Relaxed structures: R-3m KLaTe2(10-14) on P42/mnm SnO2(100)

1 cell of KLaTe2(10-14) on 3 of SnO2(100), with [1-210] along [010]; the film is strained by +1.3% and −1.2% in the plane and +0.3% along its normal. The learned potential PET-MAD placed the film on the substrate, for up to three pairs of terminations. DFT then relaxed up to 6 Å on each side of the interface, with the rest of the substrate held and the rest of the film rigid, and the same atoms of each slab alone.

The interface (6 K, 6 La, 48 O, 24 Sn and 12 Te atoms), relaxed in r2SCAN+rVV10:
96
Lattice="0 4.7519 0 -9.6145 0 0 0 0 51.2" pbc="T T F"
O -6.41 1.725 6.588
O -3.206 1.725 6.588
O -0.001 1.725 6.588
Sn -8.013 2.321 7.622
Sn -4.808 2.321 7.622
Sn -1.603 2.321 7.622
O -6.41 3.425 8.481
O -3.205 3.425 8.481
O 0 3.425 8.481
O -8.013 0.973 9.139
O -4.809 0.973 9.139
O -1.604 0.973 9.139
Sn -6.411 0.005 10.024
Sn -3.206 0.005 10.024
Sn -0.001 0.005 10.024
O -8.013 3.822 10.931
O -4.809 3.822 10.931
O -1.604 3.822 10.931
O -6.41 1.451 11.483
O -3.205 1.451 11.483
O 0 1.451 11.483
Sn -8.012 2.376 12.396
Sn -4.807 2.376 12.396
Sn -1.602 2.376 12.396
O -6.41 3.3 13.319
O -3.205 3.3 13.319
O 0 3.3 13.319
O -8.012 0.923 13.848
O -4.807 0.923 13.848
O -1.602 0.923 13.848
Sn -6.41 0 14.772
Sn -3.205 0 14.772
Sn 0 0 14.772
O -8.012 3.828 15.695
O -4.807 3.828 15.695
O -1.602 3.828 15.695
O -6.41 1.452 16.224
O -3.205 1.452 16.224
O 0 1.452 16.224
Sn -8.012 2.376 17.148
Sn -4.807 2.376 17.148
Sn -1.602 2.376 17.148
O -6.41 3.3 18.071
O -3.205 3.3 18.071
O 0 3.3 18.071
O -8.012 0.923 18.6
O -4.807 0.923 18.6
O -1.602 0.923 18.6
Sn -6.41 0 19.523
Sn -3.205 0 19.523
Sn 0 0 19.523
O -8 3.813 20.421
O -1.608 3.81 20.393
O -4.812 3.819 20.455
O -9.598 1.385 21.025
O -3.242 1.433 20.997
O -6.386 1.451 21.017
Sn -1.627 2.359 21.813
Sn -7.965 2.4 21.9
Sn -4.819 2.412 21.987
O -0.022 3.345 22.621
O -3.159 3.377 22.755
O -6.418 3.397 22.883
O -7.996 1.057 23.441
O -1.639 1.08 23.419
O -4.771 1.048 23.527
Sn -0.009 0.001 24.001
Sn -3.168 4.676 24.309
Sn -6.403 0.004 24.524
O -8.241 3.817 25.123
O -1.444 3.954 25.188
O -4.703 3.863 25.255
Te -6.969 1.239 27.089
La -9.402 3.58 27.152
Te -1.948 1.254 27.643
K -4.471 3.565 27.755
Te -9.058 3.6 30.497
K -6.48 1.219 30.818
La -1.635 1.229 30.829
Te -3.861 3.607 31.061
Te -1.646 1.235 34.089
K -8.663 3.611 34.23
La -3.853 3.606 34.228
Te -6.061 1.23 34.37
Te -3.88 3.611 37.474
La -6.087 1.23 37.613
K -1.282 1.234 37.615
Te -8.294 3.606 37.755
Te -6.115 1.234 40.854
Te -0.924 1.235 41.035
La -8.303 3.609 40.999
K -3.528 3.611 41.004
La -1.073 1.237 44.15
Te -8.444 3.612 44.216
K -5.759 1.237 44.378
Te -3.125 3.611 44.529

The strained slab of R-3m KLaTe2(10-14) alone (6 K, 6 La and 12 Te atoms), relaxed in r2SCAN+rVV10:
24
Lattice="0 4.7519 0 -9.6145 0 0 0 0 30.24" pbc="T T F"
Te -6.844 1.268 6.513
K -4.211 3.645 6.614
Te -1.53 1.268 6.805
La -8.912 3.644 6.881
K -6.455 1.266 10.036
La -1.693 1.265 10.037
Te -9.067 3.641 10.003
Te -3.876 3.641 10.174
Te -1.695 1.263 13.285
K -8.711 3.638 13.426
La -3.902 3.634 13.424
Te -6.109 1.258 13.566
Te -3.929 3.639 16.669
La -6.135 1.258 16.809
K -1.331 1.262 16.81
Te -8.343 3.634 16.951
Te -6.164 1.262 20.05
Te -0.973 1.262 20.231
La -8.352 3.637 20.195
K -3.577 3.639 20.199
La -1.122 1.264 23.346
Te -8.492 3.64 23.412
K -5.808 1.265 23.574
Te -3.173 3.639 23.725
